Relaxed structures from a DFT study of BF3 adsorbed on Si(100)-(2×1), with one OH and one H on each dimer, and every OH on the same side of the row

They can include metastable forms and reference structures, such as a clean host or a free molecule. Learned potentials proposed many of the starting structures, and made any amorphous part.

A slab (BF3H24O4Si56), relaxed in r2SCAN+rVV10 with the first 32 atoms held:
88
Lattice="10.8715 0 0 0 10.8715 0 0 0 28" pbc="T T F"
H 0.806 0.806 5.006
H 6.239 0.804 5
H 1.912 1.912 5.006
H 7.35 1.914 5
H 3.524 3.524 5.006
H 8.957 3.522 5
H 4.63 4.63 5.006
H 10.068 4.632 5
H 0.804 6.239 5
H 6.242 6.242 5.006
H 7.348 7.348 5.006
H 1.914 7.35 5
H 3.522 8.957 5
H 8.959 8.959 5.006
H 4.632 10.068 5
H 10.066 10.066 5.006
Si 0 0 5.928
Si 5.436 0 5.928
Si 2.718 2.718 5.928
Si 8.154 2.718 5.928
Si 0 5.436 5.928
Si 5.436 5.436 5.928
Si 2.718 8.154 5.928
Si 8.154 8.154 5.928
Si 4.077 1.359 7.287
Si 9.513 1.359 7.287
Si 1.359 4.077 7.287
Si 6.795 4.077 7.287
Si 4.077 6.795 7.287
Si 9.513 6.795 7.287
Si 1.359 9.513 7.287
Si 6.795 9.513 7.287
Si 8.132 0.026 8.646
Si 5.468 2.699 8.64
Si 10.846 2.74 8.643
Si 8.164 5.414 8.646
Si 2.696 5.461 8.644
Si 0.023 8.142 8.643
Si 5.413 8.174 8.647
Si 2.738 10.839 8.641
Si 1.346 1.34 9.911
Si 4.098 4.09 9.912
Si 6.779 6.786 9.936
Si 9.514 9.52 9.928
Si 6.803 1.369 10.084
Si 9.499 4.073 10.076
Si 1.363 6.809 10.076
Si 4.074 9.506 10.084
Si 2.764 2.674 11.178
Si 8.174 8.13 11.227
Si 10.86 0.009 11.271
Si 5.425 5.436 11.288
Si 10.857 5.451 11.444
Si 8.153 2.725 11.506
Si 2.72 8.151 11.501
Si 5.447 10.867 11.463
Si 1.461 3.999 12.579
Si 4.028 1.423 12.717
Si 9.448 6.859 12.74
Si 6.877 9.426 12.677
Si 1.283 9.582 12.74
Si 9.557 1.288 12.786
Si 6.732 4.157 12.765
Si 4.127 6.728 12.8
Si 0.572 2.234 13.824
Si 2.238 0.501 13.935
Si 3.172 4.864 13.924
Si 4.937 3.21 13.953
Si 7.652 5.957 13.971
Si 5.951 7.682 13.965
Si 10.367 8.655 13.957
Si 8.616 10.333 13.978
H 2.571 0.194 15.357
H 5.262 2.833 15.36
O 0.264 2.913 15.406
F 8.763 2.963 15.378
O 2.407 5.024 15.415
H 8.021 5.623 15.376
H 10.74 8.276 15.352
O 5.505 8.168 15.486
O 7.99 10.608 15.481
H 0.833 3.665 15.664
H 6.077 8.831 15.892
H 8.518 0.305 16.063
H 2.892 5.44 16.135
B 9.798 2.75 16.259
F 9.814 1.433 16.692
F 9.907 3.668 17.247

A slab (BF3H24O4Si56), relaxed in r2SCAN+rVV10 with the first 32 atoms held:
88
Lattice="10.8715 0 0 0 10.8715 0 0 0 28" pbc="T T F"
H 0.806 0.806 5.006
H 6.239 0.804 5
H 1.912 1.912 5.006
H 7.35 1.914 5
H 3.524 3.524 5.006
H 8.957 3.522 5
H 4.63 4.63 5.006
H 10.068 4.632 5
H 0.804 6.239 5
H 6.242 6.242 5.006
H 7.348 7.348 5.006
H 1.914 7.35 5
H 3.522 8.957 5
H 8.959 8.959 5.006
H 4.632 10.068 5
H 10.066 10.066 5.006
Si 0 0 5.928
Si 5.436 0 5.928
Si 2.718 2.718 5.928
Si 8.154 2.718 5.928
Si 0 5.436 5.928
Si 5.436 5.436 5.928
Si 2.718 8.154 5.928
Si 8.154 8.154 5.928
Si 4.077 1.359 7.287
Si 9.513 1.359 7.287
Si 1.359 4.077 7.287
Si 6.795 4.077 7.287
Si 4.077 6.795 7.287
Si 9.513 6.795 7.287
Si 1.359 9.513 7.287
Si 6.795 9.513 7.287
Si 8.131 0.02 8.647
Si 5.456 2.685 8.641
Si 10.85 2.743 8.646
Si 8.187 5.417 8.64
Si 2.692 5.458 8.643
Si 0.01 8.132 8.646
Si 5.414 8.179 8.644
Si 2.741 10.86 8.643
Si 1.361 1.366 9.927
Si 4.064 4.058 9.911
Si 6.816 6.808 9.912
Si 9.498 9.504 9.936
Si 6.792 1.353 10.084
Si 9.521 4.087 10.084
Si 1.346 6.79 10.076
Si 4.081 9.527 10.076
Si 5.482 5.391 11.177
Si 0.021 10.847 11.226
Si 2.707 2.726 11.271
Si 8.143 8.154 11.288
Si 2.704 8.169 11.445
Si 8.165 2.713 11.462
Si 0 5.443 11.506
Si 5.438 10.868 11.501
Si 4.179 6.716 12.579
Si 9.595 1.272 12.677
Si 4.001 1.428 12.739
Si 6.747 4.14 12.716
Si 1.294 9.577 12.741
Si 1.403 4.006 12.785
Si 9.451 6.875 12.765
Si 6.845 9.445 12.799
Si 3.291 4.951 13.823
Si 4.956 3.219 13.935
Si 5.89 7.581 13.924
Si 2.213 0.501 13.957
Si 0.462 2.179 13.978
Si 7.656 5.927 13.952
Si 10.37 8.674 13.972
Si 8.669 10.399 13.965
H 2.587 0.122 15.352
H 5.291 2.911 15.356
O 2.981 5.631 15.405
H 7.981 5.55 15.36
F 0.608 5.685 15.36
O 5.125 7.741 15.415
H 10.738 8.343 15.377
O 8.223 0.014 15.486
O 10.709 2.454 15.48
H 3.549 6.383 15.662
H 8.795 0.675 15.892
H 0.363 3.027 16.061
H 5.61 8.157 16.134
B 1.637 5.476 16.249
F 1.647 4.162 16.689
F 1.739 6.399 17.233

A slab (BF3H24O4Si56), relaxed in r2SCAN+rVV10 with the first 32 atoms held:
88
Lattice="10.8715 0 0 0 10.8715 0 0 0 28" pbc="T T F"
H 0.806 0.806 5.006
H 6.239 0.804 5
H 1.912 1.912 5.006
H 7.35 1.914 5
H 3.524 3.524 5.006
H 8.957 3.522 5
H 4.63 4.63 5.006
H 10.068 4.632 5
H 0.804 6.239 5
H 6.242 6.242 5.006
H 7.348 7.348 5.006
H 1.914 7.35 5
H 3.522 8.957 5
H 8.959 8.959 5.006
H 4.632 10.068 5
H 10.066 10.066 5.006
Si 0 0 5.928
Si 5.436 0 5.928
Si 2.718 2.718 5.928
Si 8.154 2.718 5.928
Si 0 5.436 5.928
Si 5.436 5.436 5.928
Si 2.718 8.154 5.928
Si 8.154 8.154 5.928
Si 4.077 1.359 7.287
Si 9.513 1.359 7.287
Si 1.359 4.077 7.287
Si 6.795 4.077 7.287
Si 4.077 6.795 7.287
Si 9.513 6.795 7.287
Si 1.359 9.513 7.287
Si 6.795 9.513 7.287
Si 8.132 0.022 8.644
Si 5.461 2.698 8.642
Si 10.849 2.74 8.642
Si 8.167 5.419 8.647
Si 2.696 5.461 8.643
Si 0.022 8.135 8.644
Si 5.413 8.175 8.647
Si 2.744 10.841 8.641
Si 1.359 1.349 9.908
Si 4.082 4.082 9.917
Si 6.784 6.796 9.939
Si 9.513 9.515 9.925
Si 6.794 1.358 10.078
Si 9.508 4.08 10.073
Si 1.365 6.804 10.079
Si 4.077 9.505 10.087
Si 2.738 2.692 11.21
Si 8.164 8.148 11.249
Si 0.015 10.862 11.242
Si 5.426 5.431 11.266
Si 8.157 2.715 11.472
Si 0.004 5.44 11.459
Si 2.723 8.15 11.498
Si 5.439 10.867 11.478
Si 9.589 1.288 12.713
Si 4.01 1.421 12.722
Si 1.436 3.988 12.657
Si 6.726 4.132 12.73
Si 9.463 6.865 12.731
Si 6.879 9.454 12.733
Si 1.296 9.585 12.742
Si 4.12 6.705 12.776
Si 2.21 0.521 13.94
Si 0.504 2.236 13.92
Si 4.934 3.208 13.942
Si 7.677 5.916 13.934
Si 5.977 7.622 13.901
Si 3.175 4.872 13.961
Si 10.374 8.662 13.952
Si 8.667 10.382 13.961
H 5.298 2.831 15.342
H 8.017 5.574 15.349
H 2.571 0.195 15.35
O 0.025 2.693 15.447
F 5.619 8.027 15.448
H 10.733 8.29 15.353
O 2.521 5.086 15.468
F 2.899 8.296 15.509
O 8.191 10.826 15.487
H 8.726 0.631 15.911
H 0.583 3.368 15.851
H 2.996 5.628 16.117
B 3.579 8.196 16.637
O 3.688 6.96 17.197
F 3.99 9.286 17.255
H 4.223 6.941 17.994
